Relaxed structures from a DFT study of N on Se's site next to interstitial H in WSe2 (P63/mmc); 2H polytype, at the measured lattice

They can include metastable forms, forms that only their symmetry keeps from distorting, and reference structures, such as a clean host or a free molecule. Many lattices were held, and may come from another functional. Learned potentials proposed many of the starting structures, and made any amorphous part.

A supercell with the defect (1 H, 1 N, 79 Se and 40 W atoms), relaxed in r2SCAN:
121
Lattice="6.564 -11.3692 0 3.282 0 12.96 -11.487 -8.5269 0" pbc="T T T"
Se -3.283 -18.949 1.57
Se -4.923 -16.107 1.57
Se -1.642 -16.108 1.568
Se -6.566 -13.264 1.568
Se -3.284 -13.264 1.567
Se 0.001 -13.263 1.568
Se 3.282 -13.263 1.571
Se -8.201 -10.419 1.571
Se -4.93 -10.419 1.57
Se -1.643 -10.422 1.567
Se 1.641 -10.423 1.569
Se 4.923 -10.422 1.571
Se -6.567 -7.584 1.57
Se -3.282 -7.578 1.567
Se 0 -7.578 1.569
Se 3.281 -7.581 1.57
Se -4.924 -4.738 1.568
Se -1.642 -4.736 1.569
Se 1.642 -4.737 1.57
Se -0.001 -1.895 1.57
W -4.923 -18.001 3.24
W -1.64 -18.001 3.238
W -6.565 -15.158 3.237
W -3.283 -15.157 3.237
W -0.001 -15.159 3.236
W -8.204 -12.315 3.239
W -4.923 -12.317 3.236
W -1.642 -12.317 3.236
W 1.641 -12.316 3.239
W 4.923 -12.316 3.241
W -9.846 -9.473 3.238
W -6.567 -9.472 3.245
W -3.284 -9.473 3.235
W -0.001 -9.474 3.236
W 3.282 -9.475 3.239
W -4.924 -6.631 3.236
W -1.641 -6.63 3.237
W 1.641 -6.631 3.24
W -3.284 -3.79 3.238
W 0.001 -3.79 3.238
Se -3.282 -18.948 4.91
Se -4.925 -16.105 4.908
Se -1.641 -16.104 4.907
Se -6.563 -13.264 4.907
Se -3.281 -13.263 4.906
Se -0.001 -13.263 4.906
Se 3.281 -13.264 4.909
Se -8.209 -10.422 4.91
Se -4.923 -10.423 4.906
Se -1.641 -10.422 4.903
Se 1.639 -10.421 4.908
Se 4.923 -10.421 4.91
Se -6.564 -7.576 4.91
Se -3.282 -7.576 4.902
Se -0.001 -7.579 4.907
Se 3.282 -7.578 4.908
Se -4.925 -4.737 4.906
Se -1.642 -4.737 4.907
Se 1.642 -4.736 4.909
Se 0 -1.894 4.909
Se -3.278 -9.475 7.913
Se -4.92 -12.311 8.046
Se -1.631 -12.313 8.048
Se -6.558 -9.48 8.047
Se 0.002 -9.48 8.049
Se -4.914 -6.63 8.048
Se -1.644 -6.632 8.049
Se -1.639 -18.001 8.06
Se -3.278 -15.161 8.058
Se 0.009 -15.156 8.07
Se 3.286 -15.16 8.07
Se 1.644 -12.318 8.071
Se 4.926 -12.32 8.076
Se 3.281 -9.474 8.073
Se 6.565 -9.477 8.071
Se 1.646 -6.632 8.061
Se 4.927 -6.626 8.069
Se 0 -3.794 8.073
Se 3.287 -3.79 8.068
Se 1.648 -0.953 8.072
W -1.637 -16.106 9.731
W 1.651 -16.119 9.734
W -3.277 -13.254 9.715
W -0.005 -13.253 9.735
W 3.282 -13.267 9.741
W -4.847 -10.382 9.674
W -1.707 -10.382 9.675
W 1.627 -10.421 9.735
W 4.922 -10.422 9.741
W 8.213 -10.424 9.736
W -3.278 -7.662 9.674
W -6.551 -7.585 9.717
W -0.005 -7.585 9.717
W 3.282 -7.574 9.737
W 6.569 -7.575 9.734
W -1.645 -4.754 9.736
W 1.644 -4.741 9.736
W 4.938 -4.721 9.731
W 0.006 -1.899 9.743
W 3.304 -1.895 9.732
N -3.278 -9.475 10.742
Se -1.623 -18.005 11.396
Se 0.005 -15.158 11.4
Se 3.284 -15.171 11.406
Se -3.274 -15.144 11.395
Se -4.885 -12.255 11.378
Se -1.668 -12.257 11.379
Se 1.634 -12.314 11.405
Se 4.927 -12.318 11.409
Se -6.49 -9.477 11.378
Se -0.065 -9.477 11.38
Se 3.27 -9.471 11.405
Se 6.569 -9.472 11.403
Se -4.883 -6.689 11.379
Se -1.674 -6.692 11.381
Se 1.632 -6.639 11.4
Se 4.933 -6.619 11.401
Se -0.003 -3.803 11.406
Se 3.294 -3.786 11.401
Se 1.661 -0.95 11.404
H -3.277 -9.475 11.761
